Relaxed structures: I41/amd TiO2(101) on F-43m BeSe(110)

2 cells of TiO2(101) on 2 of BeSe(110), with [010] along [1-10]; the film is strained by +0.7% and −3.7% in the plane and +1.8% along its normal. The learned potential PET-MAD placed the film on the substrate, for up to three pairs of terminations. DFT then relaxed up to 6 Å on each side of the interface, with the rest of the substrate held and the rest of the film rigid, and the same atoms of each slab alone.

The interface (20 Be, 48 O, 20 Se and 24 Ti atoms), relaxed in r2SCAN+rVV10:
112
Lattice="3.6455 0 0 0 10.311 0 0 0 51.2" pbc="T T F"
Se 0.002 1.208 6.536
Se 0.002 6.363 6.536
Be 1.825 2.209 7.083
Be 1.825 7.365 7.083
Be 0.003 0.011 8.414
Be 0.003 5.167 8.414
Se 1.824 3.871 8.476
Se 1.824 9.027 8.476
Se 0.001 1.28 10.283
Be 1.824 2.573 10.305
Se 0.001 6.436 10.283
Be 1.824 7.729 10.305
Be 0 0 12.104
Se 1.823 3.867 12.104
Be 0 5.155 12.104
Se 1.823 9.022 12.104
Se 0 1.289 13.927
Be 1.823 2.578 13.927
Se 0 6.444 13.927
Be 1.823 7.733 13.927
Be 0 0 15.75
Se 1.823 3.867 15.75
Be 0 5.155 15.75
Se 1.823 9.022 15.75
Se 0 1.289 17.573
Be 1.823 2.578 17.573
Se 0 6.444 17.573
Be 1.823 7.733 17.573
Se 1.842 3.866 19.377
Be 0.019 5.148 19.395
Se 1.804 9.022 19.377
Be 3.627 10.304 19.395
Se 3.642 1.273 21.218
Be 1.755 2.565 21.169
Se 0.004 6.428 21.218
Be 1.891 7.72 21.169
Se 1.378 3.837 22.939
Se 2.269 8.992 22.939
Be 0.464 0.05 23.092
Be 3.183 5.206 23.092
O 0.713 0.822 24.459
O 2.935 5.977 24.459
Ti 0.972 2.544 25.211
Ti 2.676 7.7 25.211
O 2.831 3.008 25.396
O 0.817 8.163 25.396
O 1 4.459 26.03
O 2.648 9.615 26.03
Ti 2.822 4.894 26.17
Ti 0.826 10.049 26.17
O 0.993 1.544 26.857
O 2.655 6.699 26.857
O 2.8 4.566 28.082
O 0.849 9.722 28.082
Ti 0.925 1.225 28.787
Ti 2.723 6.38 28.787
O 2.75 1.662 28.927
O 0.898 6.818 28.927
O 0.925 3.099 29.574
O 2.724 8.254 29.573
Ti 2.735 3.547 29.721
Ti 0.912 8.702 29.721
O 0.912 0.189 30.431
O 2.735 5.345 30.431
O 2.737 3.18 31.65
O 0.915 8.335 31.65
Ti 2.737 4.978 32.358
Ti 0.914 10.134 32.358
O 2.736 0.263 32.504
O 0.913 5.419 32.504
O 0.913 1.7 33.158
O 2.736 6.856 33.158
Ti 2.735 2.138 33.303
Ti 0.912 7.294 33.303
O 2.735 3.936 34.013
O 0.912 9.092 34.013
O 2.737 1.771 35.232
O 0.915 6.927 35.232
Ti 2.737 3.57 35.941
Ti 0.914 8.725 35.941
O 0.913 4.01 36.087
O 2.736 9.165 36.087
O 0.913 0.292 36.74
O 2.736 5.447 36.74
Ti 2.735 0.73 36.886
Ti 0.912 5.885 36.886
O 2.735 2.528 37.596
O 0.912 7.683 37.596
O 2.737 0.363 38.814
O 0.915 5.518 38.814
Ti 2.737 2.161 39.523
Ti 0.914 7.317 39.523
O 0.913 2.602 39.669
O 2.736 7.757 39.669
O 2.736 4.051 40.299
O 0.913 9.207 40.299
Ti 0.913 4.512 40.417
Ti 2.736 9.667 40.417
O 2.734 1.102 41.171
O 0.911 6.258 41.171
O 0.914 4.053 42.348
O 2.737 9.209 42.348
Ti 2.735 0.744 43.227
O 0.912 1.224 43.181
Ti 0.912 5.9 43.227
O 2.735 6.379 43.181
Ti 0.913 3.144 43.89
Ti 2.736 8.3 43.89
O 2.736 2.58 44.185
O 0.913 7.735 44.185
O 0.911 4.784 44.69
O 2.734 9.94 44.69

The strained slab of I41/amd TiO2(101) alone (48 O and 24 Ti atoms), relaxed in r2SCAN+rVV10:
72
Lattice="3.6455 0 0 0 10.311 0 0 0 33.6" pbc="T T F"
O 0.912 0.875 6.726
O 2.735 6.031 6.727
O 2.735 3.075 7.253
O 0.912 8.231 7.253
Ti 0.912 2.501 7.525
Ti 2.735 7.657 7.525
O 0.912 4.442 8.227
Ti 2.735 4.907 8.194
O 2.735 9.598 8.227
Ti 0.912 10.063 8.194
O 0.912 1.599 9.071
O 2.735 6.754 9.071
O 2.736 4.544 10.248
O 0.913 9.7 10.248
Ti 0.913 1.131 11.004
Ti 2.736 6.286 11.004
O 2.735 1.606 11.109
O 0.913 6.762 11.109
O 0.913 3.048 11.777
O 2.736 8.204 11.777
Ti 2.735 3.485 11.898
Ti 0.912 8.641 11.898
O 0.912 0.128 12.608
O 2.735 5.283 12.608
O 2.737 3.118 13.826
O 0.915 8.274 13.826
Ti 2.737 4.917 14.535
Ti 0.914 10.072 14.535
O 2.736 0.202 14.681
O 0.913 5.357 14.681
O 0.913 1.639 15.335
O 2.736 6.794 15.335
Ti 2.735 2.077 15.48
Ti 0.912 7.232 15.48
O 2.735 3.875 16.19
O 0.912 9.03 16.19
O 2.737 1.71 17.409
O 0.915 6.865 17.409
Ti 2.737 3.508 18.118
Ti 0.914 8.664 18.118
O 0.913 3.949 18.264
O 2.736 9.104 18.264
O 0.913 0.23 18.917
O 2.736 5.386 18.917
Ti 2.735 0.668 19.063
Ti 0.912 5.824 19.063
O 2.735 2.466 19.773
O 0.912 7.622 19.773
O 2.737 0.301 20.991
O 0.915 5.457 20.991
Ti 2.737 2.1 21.7
Ti 0.914 7.255 21.7
O 0.913 2.54 21.846
O 2.736 7.696 21.846
O 2.736 3.99 22.476
O 0.913 9.145 22.476
Ti 0.913 4.45 22.594
Ti 2.736 9.606 22.594
O 2.734 1.041 23.348
O 0.911 6.196 23.348
O 0.914 3.992 24.525
O 2.737 9.147 24.525
Ti 2.735 0.683 25.404
O 0.912 1.162 25.358
Ti 0.912 5.838 25.404
O 2.735 6.318 25.358
Ti 0.913 3.083 26.067
Ti 2.736 8.239 26.067
O 2.736 2.518 26.362
O 0.913 7.674 26.362
O 0.911 4.723 26.867
O 2.734 9.878 26.867
